Relaxed structures from a DFT study of one triplet O2 molecule in amorphous SiBCN with 8% H (modelled as Si28B24N54C8H10)

They can include metastable forms, forms that only their symmetry keeps from distorting, and reference structures, such as a clean host or a free molecule. Many lattices were held, and may come from another functional. Learned potentials proposed many of the starting structures, and made any amorphous part.

A cell of the film with one added O2 (24 B, 8 C, 10 H, 54 N, 2 O and 28 Si atoms, net moment 2 μB), relaxed in r2SCAN+rVV10:
126
Lattice="11.104 -0.0794 -0.009 -0.0814 11.1302 0.3757 -0.0096 0.3697 10.8631" pbc="T T T"
N 10.96 7.176 0.249
Si 6.003 3.821 0.314
N 5.669 5.476 0.294
C 2.547 7.524 0.472
N 9.145 8.935 0.548
N 3.909 10.137 0.505
N 10.848 3.303 0.749
B 8.182 7.811 0.716
N 2.333 4.766 0.782
N 11.004 10.308 1.146
H 5.536 5.818 1.254
B 2.265 6.131 1.257
Si 5.798 8.328 1.258
B 9.53 10.138 1.283
C 2.202 1.715 1.375
Si 3.982 2.242 1.392
Si 1.38 3.398 1.433
B 4.882 10.796 1.419
Si 2.994 8.996 1.591
N 9.012 0.016 1.772
Si 10.752 6.443 1.8
N 7.216 7.486 1.798
N 4.678 0.781 1.87
N 6.181 3.339 1.92
B 10.021 3.614 1.922
C 6.072 9.996 1.912
N 9.626 4.992 2.167
N 1.325 6.34 2.381
B 0.532 9.941 2.353
C 4.373 8.192 2.49
N 1.977 10.01 2.606
B 5.122 4.191 2.719
Si 2.143 0.529 2.83
N 3.957 3.355 2.763
N 9.974 7.48 2.821
Si 7.425 10.713 2.876
B 7.035 2.794 2.961
N 9.972 2.609 3.102
B 5.1 9.419 3.103
N 1.215 3.382 3.249
B 8.531 5.055 3.207
N 5.307 5.453 3.172
Si 10.091 0.099 3.262
B 0.244 2.308 3.331
B 9.64 8.765 3.357
N 0.534 0.953 3.47
N 10.71 9.668 3.476
Si 4.978 0.666 3.599
C 6.829 1.215 3.582
N 7.878 3.807 3.591
Si 7.384 7.447 3.59
Si 4.516 6.804 3.715
B 1.558 6.551 3.788
C 8.2 9.062 3.88
Si 2.823 2.939 3.956
B 9.898 6.592 3.968
N 3.254 1.201 4.071
N 8.493 6.167 4.163
N 4.958 10.084 4.4
N 2.899 6.543 4.51
N 8.994 0.1 4.617
Si 9.179 3.117 4.57
C 0.216 6.366 4.63
N 5.926 7.536 4.556
B 7.896 1.111 4.735
H 6.041 4.061 4.991
B 8.178 9.947 5.124
Si 0.699 4.575 5.159
N 2.386 3.883 5.333
Si 5.712 8.934 5.532
N 8.212 2.175 5.653
N 10.308 3.816 5.665
N 6.022 3.567 5.891
Si 2.939 5.426 5.855
H 0.852 9.181 6.134
N 7.159 9.717 6.111
B 7.399 3.186 6.305
Si 0.21 6.924 6.441
O 1.416 0.438 6.743
O 0.565 1.319 6.672
N 4.411 5.367 6.673
N 1.281 5.53 6.763
B 5.147 4.07 6.878
H 8.984 6.7 6.865
N 4.865 8.278 6.864
N 0.792 8.516 6.906
H 7.133 10.229 6.989
N 9.849 6.238 7.149
Si 9.723 4.496 7.216
N 8.059 4.004 7.357
H 4.198 8.873 7.36
Si 4.957 6.72 7.627
H 4.641 1.013 7.84
B 1.116 4.832 8.093
N 5.421 3.519 8.216
N 10.952 4.11 8.45
Si 6.859 4.476 8.543
N 6.391 6.193 8.473
Si 1.245 8.944 8.552
N 4.343 1.24 8.791
N 2.336 5.073 8.817
N 3.794 7.039 8.85
B 2.509 6.498 8.86
N 2.888 9.629 9.003
N 1.318 7.315 9.139
B 4.738 2.596 9.162
H 8.598 7.519 9.599
N -0.014 9.679 9.601
H 9.435 1.404 9.682
N 10.452 1.48 9.666
N 1.852 0.641 9.931
Si -0.025 3.175 9.917
Si 3.244 11.092 9.88
Si 3.79 8.352 9.962
N 1.671 3.04 10.075
N 7.346 3.959 10.106
Si 6.396 6.92 10.076
Si 2.872 4.269 10.203
N 8.035 7.32 10.425
N 5.475 8.39 10.412
Si 0.198 11.234 10.384
H 8.164 4.442 10.492
C 4.442 3.304 10.573
B 1.194 7.581 10.557
B 10.366 8.799 10.67
B 1.953 1.808 10.772

A cell of the film with one added O2 (24 B, 8 C, 10 H, 54 N, 2 O and 28 Si atoms, net moment 2 μB), relaxed in r2SCAN+rVV10:
126
Lattice="11.104 -0.0794 -0.009 -0.0814 11.1302 0.3757 -0.0096 0.3697 10.8631" pbc="T T T"
Si 5.902 3.827 0.277
N 5.567 5.483 0.254
C 2.445 7.534 0.433
N 9.045 8.938 0.516
N 3.805 10.146 0.464
N 10.75 3.317 0.714
N 2.235 4.775 0.748
B 8.081 7.816 0.68
N 10.902 10.314 1.109
H 5.431 5.825 1.214
B 2.165 6.14 1.221
Si 5.696 8.335 1.219
B 9.429 10.142 1.25
C 2.098 1.719 1.338
Si 3.878 2.247 1.355
Si 1.281 3.405 1.397
B 4.779 10.803 1.38
Si 2.891 9.004 1.553
N 8.91 0.025 1.732
N 4.574 0.786 1.833
Si 10.651 6.449 1.765
N 7.113 7.49 1.76
N 6.082 3.348 1.884
B 9.922 3.624 1.888
C 5.968 10.002 1.874
N 9.524 5 2.132
N 1.225 6.349 2.345
B 0.43 9.948 2.316
C 4.27 8.199 2.45
N 1.875 10.017 2.569
N 3.856 3.358 2.727
B 5.02 4.196 2.681
Si 2.041 0.535 2.796
N 9.874 7.486 2.786
Si 7.322 10.72 2.837
B 6.933 2.802 2.925
N 9.872 2.617 3.065
N 5.202 5.459 3.131
B 4.998 9.425 3.064
Si 9.989 0.107 3.226
N 1.115 3.388 3.214
B 8.43 5.062 3.172
B 0.144 2.314 3.296
B 9.537 8.772 3.318
N 0.432 0.959 3.438
N 10.607 9.675 3.438
C 6.726 1.222 3.545
Si 4.876 0.672 3.562
N 7.778 3.814 3.556
Si 7.282 7.453 3.552
Si 4.413 6.81 3.676
B 1.457 6.557 3.753
C 8.097 9.069 3.837
Si 2.723 2.944 3.922
B 9.797 6.598 3.933
N 3.153 1.206 4.036
N 8.391 6.175 4.128
N 4.856 10.09 4.362
Si 9.08 3.122 4.534
N 2.798 6.552 4.474
N 5.824 7.542 4.516
N 8.889 0.105 4.577
C 0.115 6.371 4.594
B 7.793 1.117 4.697
H 5.943 4.062 4.956
Si 0.6 4.579 5.124
B 8.074 9.952 5.082
N 2.287 3.891 5.297
Si 5.611 8.939 5.492
N 8.11 2.181 5.613
N 10.213 3.812 5.633
Si 2.84 5.434 5.818
N 5.922 3.57 5.858
H 0.743 9.191 6.099
N 7.059 9.718 6.068
B 7.299 3.188 6.271
Si 0.108 6.93 6.405
N 4.312 5.374 6.636
N 1.183 5.54 6.728
B 5.047 4.076 6.842
H 8.882 6.7 6.824
N 4.764 8.285 6.824
N 0.687 8.527 6.872
H 7.032 10.235 6.943
N 9.748 6.241 7.112
Si 9.625 4.498 7.182
N 7.961 4.007 7.322
H 4.096 8.879 7.318
Si 4.857 6.727 7.589
H 4.535 1.025 7.804
B 1.019 4.841 8.058
N 5.32 3.527 8.181
O 7.318 0.546 8.316
N 10.856 4.119 8.417
N 6.291 6.199 8.435
Si 6.759 4.481 8.507
Si 1.138 8.946 8.521
N 4.228 1.254 8.75
N 2.24 5.082 8.781
B 2.411 6.506 8.823
N 3.693 7.052 8.81
N 2.779 9.642 8.961
B 4.63 2.606 9.126
N 1.216 7.319 9.104
O 7.262 0.335 9.524
H 8.499 7.524 9.562
N 10.986 9.607 9.557
N 10.346 1.496 9.65
H 9.337 1.431 9.779
Si 3.136 11.104 9.84
N 1.745 0.654 9.885
Si 10.982 3.109 9.875
Si 3.688 8.365 9.922
N 1.573 3.053 10.042
Si 6.295 6.927 10.037
N 7.246 3.965 10.07
Si 2.775 4.279 10.169
Si 0.092 11.245 10.348
N 7.933 7.328 10.387
N 5.374 8.399 10.373
C 4.341 3.31 10.538
H 8.063 4.448 10.456
B 1.093 7.586 10.522
B 10.265 8.805 10.637
B 1.848 1.817 10.733
N 10.85 7.552 11.077

A cell of the film with one added O2 (24 B, 8 C, 10 H, 54 N, 2 O and 28 Si atoms, net moment 2 μB), relaxed in r2SCAN+rVV10:
126
Lattice="10.8707 -0.2289 -0.0519 -0.2231 10.5665 0.1916 -0.0563 0.1841 11.2328" pbc="T T T"
H 7.131 0.134 0.086
H 8.912 4.258 0.078
O 1.072 7.714 0.179
N 10.802 0.002 0.337
Si 4.981 7.092 0.447
N 2.228 1.032 0.62
N 3.278 4.316 0.621
H 2.523 3.65 0.723
Si 8.477 2.122 0.801
N 9.198 3.667 0.86
B 0.843 1.207 0.968
N 6.676 7.35 0.983
N 8.701 8.886 1.062
B 9.353 10.214 1.181
Si 5.671 2.988 1.529
N 3.852 6.814 1.646
N 8.994 0.733 1.712
N 6.96 1.94 1.671
N 4.168 10.133 1.7
Si 3.261 0.828 1.968
N 0.586 2.111 2.038
Si 3.91 5.114 2.042
B 9.302 4.265 2.182
Si 7.079 5.951 2.215
Si 7.568 8.436 2.33
N 4.319 2.18 2.502
C 5.772 4.611 2.463
N 8.676 5.471 2.556
Si 7.621 0.816 2.758
N 6.745 9.793 2.895
B 0.473 3.154 3.028
B 0.63 1.088 3.126
Si 5.043 9.659 3.125
N 10.042 3.533 3.192
Si 3.206 7.162 3.184
H 0.902 7.527 3.289
C 2.051 0.488 3.417
N 2.797 5.395 3.361
N 1.774 8.017 3.499
C 7.352 7.186 3.624
N 4.534 8.173 3.795
N 10.477 0.888 4.08
B 8.506 6.087 4.102
N 5.198 0.218 4.196
Si 4.744 1.829 4.196
N 7.901 1.766 4.194
B 2.313 1.853 4.317
Si 9.5 2.36 4.299
C 1.479 3.149 4.289
B 2.482 4.387 4.438
Si 6.217 4.498 4.425
Si 1.581 9.401 4.483
Si 5.83 7.398 4.627
N 5.213 5.831 4.881
N 9.744 6.611 4.852
N 7.816 4.978 4.979
H 10.395 5.83 4.976
N -0.043 9.475 5.135
B 0.103 0.317 5.263
N 3.389 1.768 5.29
C 5.758 2.886 5.284
H 5.052 10.319 5.296
B 7.093 2.011 5.408
N 3.263 4.496 5.62
B 0.654 2.551 5.681
B 4.03 5.748 5.666
N 10.166 2.82 5.84
Si 10.168 7.898 5.919
N 2.532 9.378 5.924
Si 2.837 0.459 6.285
N 6.084 8.058 6.252
C 0.975 1.11 6.395
B 7.937 5.13 6.449
Si 4.298 3.453 6.504
N 7.749 1.439 6.58
B 7.481 7.69 6.601
N 8.647 8.552 6.705
C 3.689 6.76 6.76
N 0.673 7.562 6.96
Si 2.382 8.007 7.018
Si 9.093 2.526 7.112
B 5.029 7.5 7.073
N 7.636 6.37 7.207
N 8.122 3.95 7.314
N 5.219 4.674 7.448
H 0.502 6.673 7.437
N 3.937 0.218 7.599
B 7.203 1.131 7.876
N 3.541 2.772 7.944
Si 0.342 0.738 8.149
B 4.279 5.727 8.083
Si 6.609 3.968 8.161
Si 8.581 9.246 8.317
Si 4.556 1.517 8.55
N 9.927 1.719 8.483
N 5.182 7.138 8.546
N 7.996 0.143 8.614
C 6.273 2.151 8.635
N 2.937 8.597 8.627
N 10.191 9.593 8.699
B 2.745 10.056 8.688
Si 6.967 6.653 8.802
H -0.038 9.035 8.843
B 2.936 3.679 8.92
N 1.821 0.296 9.056
N 3.383 5.045 9.207
B 8.767 1.229 9.292
B 4.152 8.101 9.259
N 6.95 5.087 9.516
N 7.776 8.07 9.471
N 2.038 2.966 9.789
N 4.177 0.883 10.143
B 6.713 2.424 10.119
Si 2.496 1.35 10.218
N 8.074 1.974 10.378
H 1.501 3.509 10.457
B 5.986 4.768 10.539
B 3.722 5.094 10.622
N 4.436 8.527 10.613
O 0.465 7.046 10.724
N 5.908 3.389 10.993
N 5.015 5.764 10.953
Si 7.425 8.704 11.065
N 6.358 10.065 11.171
H 0.091 10.285 11.214
Si 4.66 10.153 11.26

A cell of the film with one added O2 (24 B, 8 C, 10 H, 54 N, 2 O and 28 Si atoms, net moment 2 μB), relaxed in r2SCAN+rVV10:
126
Lattice="10.8707 -0.2289 -0.0519 -0.2231 10.5665 0.1916 -0.0563 0.1841 11.2328" pbc="T T T"
H 7.122 0.122 0.064
H 8.901 4.244 0.057
O 0.892 7.486 0.234
N 10.795 -0.014 0.32
Si 4.97 7.081 0.426
N 2.22 1.023 0.6
N 3.267 4.305 0.6
H 2.512 3.638 0.702
Si 8.468 2.11 0.78
N 9.19 3.654 0.839
B 0.835 1.195 0.949
N 6.665 7.339 0.962
N 8.691 8.873 1.041
B 9.345 10.2 1.161
Si 5.663 2.976 1.509
N 3.841 6.802 1.624
N 8.986 0.72 1.691
N 6.952 1.929 1.651
N 4.159 10.121 1.68
Si 3.252 0.817 1.948
N 0.576 2.099 2.017
Si 3.9 5.102 2.022
B 9.293 4.253 2.16
Si 7.07 5.939 2.195
Si 7.558 8.424 2.31
C 5.762 4.599 2.443
N 4.311 2.168 2.482
N 8.667 5.46 2.534
Si 7.612 0.804 2.738
N 6.736 9.781 2.875
B 0.464 3.142 3.008
B 0.621 1.076 3.106
Si 5.034 9.647 3.104
N 10.032 3.521 3.171
Si 3.196 7.15 3.164
N 2.79 5.383 3.342
H 0.893 7.519 3.262
C 2.041 0.477 3.397
N 1.765 8.006 3.477
C 7.342 7.174 3.603
N 4.525 8.16 3.774
N 10.468 0.876 4.06
B 8.496 6.075 4.082
N 5.188 0.206 4.176
Si 4.734 1.817 4.176
N 7.891 1.754 4.174
B 2.304 1.842 4.297
Si 9.491 2.348 4.278
C 1.47 3.137 4.269
B 2.473 4.375 4.418
Si 6.207 4.486 4.404
Si 1.571 9.389 4.462
Si 5.821 7.386 4.607
N 9.735 6.599 4.831
N 5.203 5.818 4.862
N 7.806 4.966 4.958
H 10.386 5.819 4.953
N -0.052 9.463 5.114
B 0.094 0.305 5.242
N 3.38 1.757 5.27
C 5.749 2.874 5.264
H 5.041 10.307 5.276
B 7.084 1.999 5.388
N 3.254 4.484 5.601
B 4.021 5.736 5.646
B 0.645 2.539 5.66
N 10.156 2.809 5.819
Si 10.159 7.886 5.898
N 2.523 9.366 5.903
N 6.074 8.046 6.231
Si 2.827 0.447 6.265
C 0.965 1.098 6.375
B 7.928 5.118 6.429
Si 4.288 3.441 6.483
N 7.74 1.427 6.559
B 7.471 7.678 6.58
C 3.68 6.749 6.739
N 8.638 8.54 6.684
N 0.664 7.55 6.938
Si 2.373 7.995 6.997
Si 9.084 2.515 7.091
B 5.019 7.488 7.052
N 7.627 6.358 7.186
N 8.113 3.938 7.294
N 5.21 4.662 7.427
H 0.493 6.66 7.414
N 3.928 0.207 7.579
B 7.194 1.12 7.856
N 3.531 2.76 7.923
Si 0.332 0.726 8.129
Si 6.599 3.957 8.14
B 4.269 5.715 8.062
Si 8.571 9.234 8.296
Si 4.547 1.505 8.529
N 9.917 1.707 8.463
N 5.173 7.127 8.525
N 7.987 0.131 8.593
C 6.264 2.14 8.614
N 2.928 8.586 8.606
N 10.182 9.581 8.678
B 2.736 10.045 8.667
Si 6.958 6.641 8.782
H -0.048 9.023 8.822
B 2.927 3.667 8.9
N 1.812 0.283 9.036
N 3.374 5.033 9.186
B 4.143 8.089 9.238
B 8.757 1.217 9.272
N 6.94 5.075 9.495
N 7.767 8.058 9.45
N 2.028 2.955 9.768
N 4.168 0.871 10.123
B 6.704 2.412 10.098
Si 2.487 1.339 10.197
N 8.064 1.961 10.358
H 1.491 3.498 10.435
B 5.977 4.756 10.519
O 0.57 6.965 10.499
B 3.712 5.082 10.602
N 4.426 8.516 10.593
N 5.005 5.752 10.932
N 5.899 3.377 10.973
Si 7.415 8.692 11.044
Si 4.65 10.141 11.24
N 6.348 10.054 11.15
H 0.085 10.268 11.198

A cell of the film with one added O2 (24 B, 8 C, 10 H, 54 N, 2 O and 28 Si atoms, net moment 2 μB), relaxed in r2SCAN+rVV10:
126
Lattice="10.8707 -0.2289 -0.0519 -0.2231 10.5665 0.1916 -0.0563 0.1841 11.2328" pbc="T T T"
H 8.911 4.253 0.139
H 7.137 0.13 0.151
N 10.81 -0.007 0.404
Si 4.984 7.089 0.509
N 2.235 1.03 0.682
N 3.288 4.306 0.684
O 0.681 6.389 0.728
H 2.532 3.641 0.786
Si 8.481 2.119 0.862
N 9.203 3.663 0.92
B 0.85 1.202 1.032
N 6.679 7.347 1.046
N 8.705 8.88 1.125
B 9.358 10.208 1.244
Si 5.676 2.985 1.591
N 6.964 1.937 1.732
N 3.853 6.809 1.705
N 8.999 0.729 1.772
N 4.174 10.129 1.762
Si 3.267 0.825 2.031
N 0.59 2.107 2.099
Si 3.914 5.109 2.105
B 9.307 4.262 2.242
Si 7.082 5.947 2.278
Si 7.572 8.432 2.393
C 5.775 4.607 2.526
N 4.324 2.176 2.565
N 8.679 5.467 2.618
Si 7.626 0.813 2.82
N 6.75 9.79 2.958
B 0.479 3.151 3.089
B 0.634 1.084 3.188
Si 3.208 7.158 3.245
Si 5.048 9.655 3.187
N 10.048 3.531 3.252
H 0.905 7.522 3.349
N 2.804 5.391 3.425
C 2.055 0.484 3.478
N 1.776 8.014 3.559
C 7.355 7.182 3.686
N 4.538 8.168 3.856
N 10.482 0.885 4.141
B 8.509 6.083 4.164
N 5.203 0.214 4.259
Si 4.748 1.825 4.259
N 7.905 1.764 4.255
B 2.317 1.849 4.379
Si 9.505 2.358 4.359
C 1.484 3.145 4.35
B 2.487 4.383 4.501
Si 6.221 4.494 4.487
Si 1.584 9.396 4.544
Si 5.833 7.394 4.69
N 5.216 5.827 4.945
N 9.748 6.608 4.913
N 7.82 4.974 5.041
H 10.399 5.827 5.037
N -0.04 9.472 5.196
B 0.107 0.314 5.324
C 5.762 2.883 5.347
N 3.393 1.764 5.352
H 5.056 10.315 5.359
B 7.098 2.008 5.469
B 0.659 2.547 5.742
N 3.267 4.492 5.684
B 4.034 5.744 5.729
N 10.171 2.818 5.901
Si 10.172 7.895 5.98
N 2.536 9.374 5.985
Si 2.84 0.454 6.347
N 6.087 8.055 6.314
C 0.978 1.106 6.457
B 7.941 5.127 6.511
N 7.754 1.437 6.641
Si 4.302 3.45 6.567
B 7.484 7.688 6.663
C 3.692 6.757 6.823
N 8.651 8.549 6.767
N 0.677 7.557 7.02
B 5.032 7.497 7.135
Si 2.385 8.003 7.081
Si 9.098 2.524 7.173
N 7.64 6.367 7.269
N 8.127 3.947 7.377
N 5.223 4.671 7.511
H 0.506 6.667 7.496
N 3.941 0.215 7.661
B 7.208 1.128 7.937
N 3.544 2.769 8.007
B 4.283 5.724 8.146
Si 0.346 0.735 8.211
Si 6.613 3.966 8.223
Si 8.585 9.243 8.379
N 9.931 1.716 8.544
Si 4.56 1.513 8.612
N 5.186 7.136 8.609
N 8 0.14 8.674
C 6.278 2.148 8.696
N 2.94 8.594 8.689
N 10.195 9.591 8.763
B 2.749 10.054 8.75
Si 6.971 6.65 8.865
H -0.034 9.036 8.923
B 2.94 3.676 8.983
N 1.826 0.294 9.118
N 3.387 5.042 9.271
B 4.156 8.098 9.322
B 8.771 1.226 9.353
N 7.78 8.066 9.533
N 6.955 5.084 9.578
N 2.041 2.964 9.852
N 4.182 0.88 10.205
B 6.718 2.421 10.18
Si 2.501 1.348 10.279
N 8.078 1.97 10.44
H 1.505 3.506 10.521
B 5.992 4.765 10.602
B 3.728 5.089 10.686
N 4.441 8.525 10.675
O 0.479 6.892 10.786
N 5.02 5.76 11.015
N 5.913 3.386 11.055
Si 7.429 8.7 11.128
N 6.364 10.063 11.234
Si 4.665 10.15 11.322
H 0.098 10.276 11.28

A cell of the film with one added O2 (24 B, 8 C, 10 H, 54 N, 2 O and 28 Si atoms, net moment 2 μB), relaxed in r2SCAN+rVV10:
126
Lattice="10.8707 -0.2289 -0.0519 -0.2231 10.5665 0.1916 -0.0563 0.1841 11.2328" pbc="T T T"
H 7.142 0.135 0.129
H 8.891 4.286 0.083
N 10.811 0.003 0.329
Si 5.01 7.099 0.418
N 2.239 1.039 0.606
N 3.324 4.31 0.613
H 2.571 3.643 0.725
Si 8.479 2.137 0.797
N 9.175 3.696 0.866
B 0.853 1.209 0.954
N 6.701 7.349 0.971
N 8.716 8.889 1.065
B 9.362 10.221 1.175
Si 5.676 2.991 1.518
N 3.886 6.821 1.607
N 8.997 0.74 1.698
N 6.962 1.94 1.66
N 4.18 10.142 1.685
Si 3.271 0.834 1.955
N 0.587 2.112 2.021
Si 3.957 5.121 2.029
B 9.296 4.274 2.193
Si 7.098 5.955 2.206
Si 7.575 8.438 2.324
N 4.327 2.186 2.49
C 5.805 4.612 2.451
N 8.7 5.496 2.583
Si 7.62 0.814 2.744
N 6.75 9.792 2.885
B 0.467 3.144 3.021
H 0.969 7.696 3.019
B 0.638 1.089 3.111
Si 3.228 7.173 3.134
Si 5.047 9.662 3.112
N 10.013 3.487 3.173
N 2.875 5.411 3.333
C 2.058 0.499 3.402
N 1.83 8.108 3.373
C 7.341 7.192 3.616
N 4.542 8.176 3.78
O 0.457 5.886 3.961
N 10.473 0.864 4.057
B 8.454 6.095 4.121
N 5.199 0.222 4.182
N 7.895 1.741 4.191
Si 4.742 1.834 4.186
B 2.319 1.865 4.289
Si 9.494 2.323 4.291
C 1.474 3.13 4.272
Si 6.199 4.496 4.415
Si 1.602 9.408 4.448
B 2.345 4.511 4.497
Si 5.823 7.401 4.621
N 5.214 5.835 4.883
N 7.791 4.982 4.983
O 1.106 5.51 5.007
N 9.611 6.61 5.026
N -0.038 9.454 5.096
B 0.107 0.304 5.235
N 3.387 1.77 5.273
C 5.764 2.881 5.275
H 5.053 10.324 5.282
B 7.091 2.004 5.401
H 10.002 5.773 5.464
N 3.279 4.491 5.622
B 0.652 2.543 5.654
B 4.027 5.744 5.664
N 10.159 2.812 5.821
N 2.536 9.372 5.9
Si 10.16 7.971 5.983
N 6.084 8.071 6.241
Si 2.837 0.459 6.26
C 0.967 1.095 6.373
Si 4.3 3.458 6.484
B 7.905 5.137 6.453
N 7.751 1.443 6.578
B 7.478 7.716 6.602
N 8.635 8.598 6.731
C 3.685 6.767 6.755
N 0.652 7.626 7.015
Si 2.384 8.02 7.017
Si 9.092 2.533 7.1
B 5.028 7.508 7.061
N 7.642 6.391 7.204
N 8.121 3.958 7.307
N 5.228 4.679 7.442
H 0.479 6.747 7.509
N 3.941 0.227 7.575
B 7.207 1.143 7.876
N 3.549 2.778 7.933
Si 0.345 0.749 8.138
B 4.284 5.731 8.072
Si 6.61 3.972 8.159
Si 8.576 9.271 8.345
Si 4.561 1.522 8.532
N 9.935 1.736 8.471
N 5.189 7.147 8.532
N 8.001 0.166 8.624
C 6.277 2.158 8.633
N 2.948 8.612 8.621
N 10.189 9.614 8.722
B 2.755 10.072 8.675
Si 6.97 6.663 8.8
B 2.948 3.686 8.909
H -0.039 9.061 8.883
N 1.828 0.311 9.038
N 3.394 5.052 9.198
B 4.168 8.114 9.243
B 8.779 1.252 9.291
N 6.971 5.094 9.507
N 7.779 8.081 9.475
N 2.051 2.976 9.782
N 4.183 0.879 10.123
B 6.723 2.431 10.114
Si 2.506 1.358 10.204
N 8.089 1.997 10.372
H 1.531 3.521 10.461
B 6.007 4.772 10.528
B 3.746 5.097 10.61
N 4.472 8.541 10.59
N 5.04 5.77 10.929
N 5.921 3.395 10.985
Si 7.438 8.714 11.067
N 6.377 10.078 11.179
Si 4.676 10.162 11.249
H 0.096 10.286 11.203

A cell of the film with one added O2 (24 B, 8 C, 10 H, 54 N, 2 O and 28 Si atoms, net moment 2 μB), relaxed in r2SCAN+rVV10:
126
Lattice="10.8707 -0.2289 -0.0519 -0.2231 10.5665 0.1916 -0.0563 0.1841 11.2328" pbc="T T T"
H 7.149 0.142 0.02
N 10.826 0.006 0.26
Si 4.999 7.103 0.363
N 2.25 1.043 0.538
N 3.305 4.317 0.541
H 2.55 3.651 0.644
Si 8.495 2.129 0.719
N 9.214 3.674 0.78
B 0.865 1.216 0.887
N 6.694 7.36 0.899
N 8.72 8.894 0.978
B 9.374 10.22 1.099
Si 5.691 2.997 1.446
N 9.015 0.741 1.629
N 6.978 1.946 1.588
N 3.868 6.822 1.56
N 4.189 10.143 1.618
Si 3.283 0.838 1.886
N 0.605 2.122 1.954
Si 3.931 5.123 1.96
B 9.322 4.273 2.1
Si 7.099 5.96 2.132
Si 7.588 8.444 2.247
N 4.34 2.189 2.421
C 5.793 4.62 2.381
N 8.695 5.48 2.473
Si 7.641 0.825 2.677
N 6.766 9.801 2.814
B 0.495 3.165 2.945
B 0.65 1.099 3.044
Si 5.064 9.668 3.042
N 10.065 3.545 3.11
Si 3.225 7.172 3.1
H 0.922 7.539 3.206
C 2.071 0.499 3.334
N 2.822 5.404 3.281
N 1.794 8.029 3.415
C 7.371 7.195 3.54
N 4.555 8.181 3.711
N 10.499 0.9 3.998
B 8.525 6.096 4.018
N 5.22 0.228 4.114
Si 4.765 1.839 4.114
N 7.922 1.778 4.111
B 2.334 1.864 4.234
Si 9.522 2.372 4.217
C 1.501 3.159 4.206
Si 6.239 4.507 4.343
B 2.504 4.397 4.356
Si 1.602 9.412 4.399
Si 5.85 7.407 4.544
N 5.234 5.839 4.8
N 9.764 6.623 4.764
N 7.837 4.988 4.897
H 10.419 5.845 4.88
N -0.021 9.488 5.052
B 0.125 0.329 5.18
N 3.41 1.778 5.207
C 5.78 2.896 5.202
H 5.075 10.329 5.214
B 7.115 2.022 5.326
N 3.284 4.505 5.539
B 0.676 2.562 5.599
B 4.052 5.757 5.583
N 10.188 2.833 5.758
Si 10.19 7.909 5.831
N 2.556 9.391 5.839
Si 2.858 0.47 6.203
N 6.106 8.067 6.169
C 0.997 1.121 6.313
Si 4.319 3.463 6.422
B 7.958 5.14 6.368
N 7.772 1.452 6.497
B 7.502 7.699 6.518
N 8.669 8.56 6.62
C 3.71 6.77 6.676
N 0.701 7.564 6.857
Si 2.405 8.017 6.93
Si 9.116 2.537 7.031
B 5.05 7.509 6.99
N 7.658 6.379 7.126
N 8.144 3.96 7.234
H 0.543 6.653 7.293
N 5.239 4.684 7.367
N 3.959 0.228 7.518
B 7.225 1.143 7.793
N 3.561 2.781 7.861
B 4.298 5.737 8.001
Si 0.363 0.746 8.067
Si 6.629 3.979 8.079
Si 8.601 9.256 8.233
N 9.949 1.726 8.401
N 8.017 0.154 8.53
Si 4.577 1.527 8.468
N 5.201 7.147 8.463
N 2.956 8.607 8.542
C 6.294 2.162 8.552
N 10.212 9.6 8.615
B 2.765 10.065 8.604
Si 6.986 6.664 8.721
B 2.956 3.687 8.837
H -0.02 9.043 8.773
N 1.843 0.305 8.974
O 10.655 4.979 9.04
N 3.402 5.054 9.125
B 8.788 1.238 9.209
B 4.171 8.111 9.175
N 6.971 5.098 9.434
N 7.789 8.085 9.386
O 10.207 5.953 9.64
N 2.059 2.975 9.707
B 6.735 2.434 10.036
N 4.199 0.896 10.062
Si 2.518 1.36 10.135
N 8.096 1.983 10.295
H 1.522 3.518 10.374
B 6.007 4.778 10.457
B 3.742 5.101 10.541
N 4.458 8.539 10.528
N 5.931 3.399 10.911
N 5.035 5.773 10.869
Si 7.442 8.715 10.981
N 6.378 10.078 11.091
H 0.115 10.288 11.138
H 8.851 4.451 11.239
Si 4.68 10.164 11.178
